Relaxed surfaces of SeSSb4Po4 (P2/m)

Miller indices refer to the conventional cell with roughly a = 7.3 Å, b = 4.2 Å, c = 10.4 Å, beta = 103.5°. A slab's termination, or an adsorbate's site, needn't be the most stable one. Unless it was free, the lattice is the bulk crystal's, which may come from another functional.

A (001) slab (8 Po, 2 S, 8 Sb and 2 Se atoms), relaxed in r2SCAN+D4:
20
Lattice="4.2583 0 0 0 7.3703 0 0 0 31.5075" pbc="T T F"
Po 0 2.47 7.154
Po 2.129 6.132 7.233
Sb 2.129 1.259 8.969
Sb 0 4.88 9.026
Se 0 0.01 10.685
S 2.129 3.693 10.683
Sb 0 2.509 12.336
Sb 2.129 6.128 12.401
Po 2.129 1.259 14.142
Po 0 4.917 14.226
Po 0 0.022 17.281
Po 2.129 3.68 17.366
Sb 2.129 6.181 19.106
Sb 0 2.43 19.172
S 2.129 1.246 20.825
Se 0 4.929 20.822
Sb 0 0.059 22.482
Sb 2.129 3.68 22.538
Po 2.129 6.177 24.274
Po 0 2.469 24.354
